Relaxed structures from a DFT study of S on Ru's site in Ru (P63/mmc)

They can include metastable forms and reference structures, such as a clean host or a free molecule. Learned potentials proposed many of the starting structures, and made any amorphous part.

A periodic cell (Ru95S), relaxed in PBEsol:
96
Lattice="10.764 0 0 -5.382 9.3219 0 0 0 12.7418" pbc="T T T"
Ru 2.725 1.561 1.041
Ru 8.046 1.56 1.041
Ru -1.362 3.909 1.041
Ru 1.369 3.909 1.041
Ru 4.042 3.887 1.049
Ru 6.729 3.886 1.049
Ru 5.386 6.214 1.049
Ru -4.022 8.517 1.041
Ru 4.03 8.517 1.041
Ru 5.385 1.551 1.053
Ru -2.684 6.218 1.053
Ru 0.004 6.218 1.053
Ru 2.691 6.218 1.053
Ru -1.34 8.545 1.053
Ru 1.348 8.546 1.053
S 0.001 1.554 1.459
Ru 1.376 0.763 3.185
Ru 4.039 0.779 3.181
Ru 6.732 0.78 3.181
Ru 9.395 0.762 3.187
Ru 0.003 3.14 3.186
Ru 2.702 3.113 3.177
Ru 5.386 3.109 3.183
Ru 8.069 3.113 3.177
Ru -1.343 5.437 3.181
Ru 1.35 5.437 3.181
Ru 4.04 5.439 3.183
Ru 6.731 5.439 3.183
Ru -2.689 7.77 3.181
Ru 0.004 7.77 3.183
Ru 2.696 7.77 3.181
Ru 5.386 7.761 3.177
Ru 0.004 1.555 5.313
Ru 2.698 1.558 5.302
Ru 5.385 1.555 5.304
Ru 8.073 1.558 5.303
Ru -1.347 3.887 5.303
Ru 1.354 3.887 5.302
Ru 4.037 3.884 5.305
Ru 6.734 3.884 5.305
Ru -2.687 6.216 5.304
Ru 0.003 6.215 5.302
Ru 2.694 6.216 5.304
Ru 5.386 6.219 5.305
Ru -4.034 8.542 5.302
Ru -1.342 8.547 5.302
Ru 1.349 8.547 5.302
Ru 4.041 8.541 5.303
Ru 1.35 0.777 7.428
Ru 4.042 0.78 7.422
Ru 6.729 0.78 7.422
Ru 9.421 0.777 7.428
Ru 0.004 3.11 7.428
Ru 2.692 3.107 7.434
Ru 5.386 3.11 7.423
Ru 8.079 3.107 7.434
Ru -1.345 5.439 7.422
Ru 1.352 5.439 7.422
Ru 4.041 5.438 7.423
Ru 6.73 5.438 7.423
Ru -2.689 7.767 7.422
Ru 0.004 7.769 7.424
Ru 2.696 7.767 7.422
Ru 5.386 7.772 7.434
Ru 2.697 1.553 9.548
Ru 5.386 1.554 9.546
Ru 8.075 1.553 9.548
Ru -1.342 3.888 9.548
Ru 1.349 3.888 9.548
Ru 4.037 3.883 9.546
Ru 6.735 3.883 9.546
Ru -2.686 6.216 9.546
Ru 0.004 6.215 9.547
Ru 2.694 6.216 9.546
Ru 5.386 6.22 9.546
Ru -4.031 8.545 9.548
Ru -1.343 8.547 9.547
Ru 1.35 8.547 9.547
Ru 4.038 8.545 9.548
Ru 0.004 1.555 9.562
Ru 1.342 0.782 11.648
Ru 9.43 0.782 11.648
Ru 0.004 3.1 11.648
Ru 4.044 0.78 11.667
Ru 6.727 0.78 11.667
Ru 2.693 3.108 11.67
Ru 5.386 3.11 11.662
Ru 8.079 3.108 11.67
Ru -1.345 5.441 11.667
Ru 1.352 5.442 11.667
Ru 4.041 5.439 11.662
Ru 6.73 5.439 11.662
Ru -2.687 7.765 11.667
Ru 0.004 7.77 11.67
Ru 2.694 7.765 11.667
Ru 5.386 7.772 11.67
